Relaxed crystal structures

BiBS3 (R-3), relaxed in r2SCAN+rVV10:
{"group": "R-3", "cell": {"a": 6.189, "c": 20.073}, "sites": [["Bi", "6c", 0, 0, 0.3047], ["B", "6c", 0, 0, 0.081], ["S", "18f", 0.2673, -0.0462, 0.0884]]}

BiAlS3 (P21/m), relaxed in r2SCAN+rVV10:
{"group": "P2_1/m", "cell": {"a": 6.117, "b": 3.862, "c": 10.851, "beta": 97.86}, "sites": [["Bi", "2e", 0.8919, 0.25, 0.8162], ["Al", "2e", 0.3109, 0.75, 0.7158], ["S", "2e", 0.2145, 0.75, 0.9082], ["S", "2e", 0.6532, 0.75, 0.6727], ["S", "2e", 0.1365, 0.25, 0.632]]}

BiGaS3 (Ama2), relaxed in r2SCAN+rVV10:
{"group": "Ama2", "cell": {"a": 3.871, "b": 21.381, "c": 6.169}, "sites": [["Bi", "4b", 0.25, 0.1624, 0], ["Ga", "4b", 0.25, 0.3874, 0.0493], ["S", "4b", 0.25, 0.0692, 0.7075], ["S", "4b", 0.25, 0.2905, 0.2042], ["S", "4b", 0.25, 0.4105, 0.697]]}

BiGaS3 (Cm), relaxed in r2SCAN+rVV10:
{"group": "Cm", "cell": {"a": 20.862, "b": 3.869, "c": 6.171, "beta": 92.49}, "sites": [["Bi", "2a", 0.9098, 0, 0.9868], ["Bi", "2a", 0.5883, 0, 0.5138], ["Ga", "2a", 0.1419, 0, 0.0747], ["Ga", "2a", 0.3562, 0, 0.532], ["S", "2a", 0.8123, 0, 0.6865], ["S", "2a", 0.6861, 0, 0.2411], ["S", "2a", 0.0417, 0, 0.2094], ["S", "2a", 0.4565, 0, 0.6963], ["S", "2a", 0.1623, 0, 0.7237], ["S", "2a", 0.3354, 0, 0.1746]]}

BiGaS3 (Pm), relaxed in r2SCAN+rVV10:
{"group": "Pm", "cell": {"a": 6.202, "b": 3.812, "c": 10.037, "beta": 93.28}, "sites": [["Bi", "1a", 0, 0, 0], ["Bi", "1a", 0.4694, 0, 0.6762], ["Ga", "1b", 0.0033, 0.5, 0.5607], ["Ga", "1b", 0.5546, 0.5, 0.1157], ["S", "1a", 0.1636, 0, 0.4722], ["S", "1a", 0.7305, 0, 0.2048], ["S", "1b", 0.1668, 0.5, 0.7693], ["S", "1b", 0.2052, 0.5, 0.1596], ["S", "1b", 0.6452, 0.5, 0.516], ["S", "1b", 0.6799, 0.5, 0.9074]]}

BiAsS3 (P21/c), relaxed in r2SCAN+rVV10:
{"group": "P2_1/n", "cell": {"a": 12.29, "b": 9.601, "c": 4.119, "beta": 87.5}, "sites": [["Bi", "4e", 0.245, 0.1539, 0.9336], ["As", "4e", 0.4718, 0.3137, 0.3543], ["S", "4e", 0.3939, 0.1052, 0.4614], ["S", "4e", 0.3396, 0.3949, 0.0241], ["S", "4e", 0.1085, 0.2845, 0.532]]}

BiAsS4 (P21), relaxed in r2SCAN+rVV10:
{"group": "P2_1", "cell": {"a": 6.525, "b": 6.675, "c": 7.405, "beta": 106.09}, "sites": [["Bi", "2a", 0.2338, 0.28, 0.0738], ["As", "2a", 0.7821, 0.2295, 0.2136], ["S", "2a", 0.595, 0.192, 0.9185], ["S", "2a", 0.5692, 0.223, 0.3882], ["S", "2a", 0.0256, -0.0019, 0.2654], ["S", "2a", 0.9782, 0.5001, 0.2469]]}

Bi2Ge2S7 (P1), relaxed in r2SCAN+rVV10:
{"group": "P1", "cell": {"a": 6.646, "b": 6.829, "c": 6.677, "alpha": 85.55, "beta": 93.02, "gamma": 78.43}, "sites": [["Bi", "1a", 0.179, 0.202, 0.105], ["Bi", "1a", 0.7901, 0.7952, 0.9396], ["Ge", "1a", 0.5846, 0.3895, 0.2078], ["Ge", "1a", 0.2845, 0.7284, 0.8122], ["S", "1a", 0.561, 0.2224, 0.9391], ["S", "1a", 0.3916, 0.2767, 0.4226], ["S", "1a", 0.8849, 0.442, 0.302], ["S", "1a", 0.3957, 0.7255, 0.1354], ["S", "1a", 0.5585, 0.7234, 0.6412], ["S", "1a", 1.0857, 0.4982, 0.8024], ["S", "1a", 0.0351, -0.0077, 0.7226]]}

Bi2CdGeS6 (Pmn21), relaxed in r2SCAN+rVV10:
{"group": "Pmn2_1", "cell": {"a": 7.898, "b": 9.831, "c": 6.321}, "sites": [["Bi", "4b", 0.2384, 0.1606, 0], ["Cd", "2a", 0, 0.3112, 0.462], ["Ge", "2a", 0, 0.7211, 0.933], ["S", "2a", 0, 0.0746, 0.2885], ["S", "2a", 0, 0.3272, 0.8517], ["S", "2a", 0, 0.6801, 0.2722], ["S", "2a", 0, 0.9329, 0.8014], ["S", "4b", 0.2212, 0.6262, 0.7632]]}

BiAlS3 (Pm), relaxed in r2SCAN+rVV10:
{"group": "Pm", "cell": {"a": 6.203, "b": 3.81, "c": 10.037, "beta": 92.96}, "sites": [["Bi", "1a", 0, 0, 0], ["Bi", "1a", 0.4723, 0, 0.6769], ["Al", "1b", 0.0125, 0.5, 0.5605], ["Al", "1b", 0.5589, 0.5, 0.1168], ["S", "1a", 0.166, 0, 0.4737], ["S", "1a", 0.7264, 0, 0.2039], ["S", "1b", 0.1675, 0.5, 0.7677], ["S", "1b", 0.2097, 0.5, 0.156], ["S", "1b", 0.6562, 0.5, 0.5203], ["S", "1b", 0.6795, 0.5, 0.9097]]}

BiInS3 (Pm), relaxed in r2SCAN+rVV10:
{"group": "Pm", "cell": {"a": 6.474, "b": 3.965, "c": 9.879, "beta": 92.56}, "sites": [["Bi", "1a", 0, 0, 0], ["Bi", "1a", 0.4763, 0, 0.6783], ["In", "1b", 0.0122, 0.5, 0.5547], ["In", "1b", 0.5527, 0.5, 0.1258], ["S", "1a", 0.1992, 0, 0.4654], ["S", "1a", 0.752, 0, 0.2153], ["S", "1b", 0.1994, 0.5, 0.7795], ["S", "1b", 0.1851, 0.5, 0.1612], ["S", "1b", 0.6395, 0.5, 0.5155], ["S", "1b", 0.7076, 0.5, 0.9004]]}
